Relaxed structures from a DFT study of gaseous NbF5(C2H4); name: (ethylene)pentafluoroniobium

They can include metastable forms and fragments. An ion may have rearranged or come apart. Learned potentials proposed many of the starting structures.

The neutral form of NbF5(C2H4) (2 C, 5 F, 4 H and 1 Nb atoms, singlet), relaxed in ωB97X-D3(BJ):
12
pbc="F F F"
Nb -1.263 -0.485 -0.1
F -0.585 -0.66 -1.827
F -0.431 -2.104 0.331
F -2.964 -1.139 -0.238
F -1.673 1.296 -0.499
F -1.121 0.006 1.691
C 1.557 -0.098 0.26
C 1.11 1.122 -0.047
H 1.896 -0.786 -0.507
H 1.616 -0.437 1.289
H 1.069 1.467 -1.074
H 0.789 1.816 0.721

The cation of NbF5(C2H4) (2 C, 5 F, 4 H and 1 Nb atoms, charge +1, doublet), relaxed in ωB97X-D3(BJ):
12
pbc="F F F"
Nb 0.789 -1.013 -1.755
F 0.014 -0.138 -0.126
F -0.14 -2.489 -1.252
F -0.059 0.299 -2.684
F 1.514 -1.779 -3.235
F 2.399 -0.659 -0.987
C -0.246 1.254 1.274
C -1.255 0.616 2.023
H 0.789 1.19 1.586
H -0.508 2.003 0.536
H -0.997 -0.051 2.839
H -2.301 0.767 1.782

The anion of NbF5(C2H4) (2 C, 5 F, 4 H and 1 Nb atoms, charge -1, doublet), relaxed in ωB97X-D3(BJ):
12
pbc="F F F"
Nb 0.129 0.485 0.954
F -1.712 1.192 0.995
F 0.359 1.354 2.651
F 1.998 -0.107 1.154
F 0.676 1.907 -0.205
F -0.493 -1.227 1.544
C -0.798 -0.363 -1.181
C 0.487 -0.81 -1.127
H -1.621 -0.965 -0.817
H -1.051 0.568 -1.675
H 0.728 -1.783 -0.716
H 1.299 -0.25 -1.575

The neutral form of NbF4(C2H4) (2 C, 4 F, 4 H and 1 Nb atoms, doublet), relaxed in ωB97X-D3(BJ):
11
pbc="F F F"
Nb 0.805 0.533 0.723
F -0.31 0.239 2.201
F 0.265 2.231 0.133
F 1.931 -0.652 -0.187
F 2.286 1.143 1.717
C -0.707 -0.08 -1.203
C -0.899 -1.045 -0.273
H -1.362 0.781 -1.265
H 0.03 -0.198 -1.991
H -1.716 -0.988 0.438
H -0.322 -1.964 -0.292

The cation of NbF4(C2H4) (2 C, 4 F, 4 H and 1 Nb atoms, charge +1, singlet), relaxed in ωB97X-D3(BJ):
11
pbc="F F F"
Nb 0.949 0.602 0.831
F -0.122 0.01 2.154
F 0.425 2.118 0.009
F 1.941 -0.592 -0.093
F 2.281 1.273 1.835
C -0.782 -0.086 -1.238
C -1.01 -1.021 -0.302
H -1.444 0.766 -1.36
H 0.023 -0.194 -1.963
H -1.865 -0.957 0.364
H -0.398 -1.918 -0.237

The anion of NbF4(C2H4) (2 C, 4 F, 4 H and 1 Nb atoms, charge -1, singlet), relaxed in ωB97X-D3(BJ):
11
pbc="F F F"
Nb -0.767 -0.494 0.432
F -1.122 0.583 1.964
F -1.019 -1.96 -0.759
F -0.028 -1.872 1.652
F -2.474 0.257 -0.243
C 1.219 0.198 0.07
C 0.291 0.774 -0.919
H 1.908 -0.581 -0.252
H 1.637 0.842 0.842
H 0.023 1.826 -0.836
H 0.332 0.427 -1.95
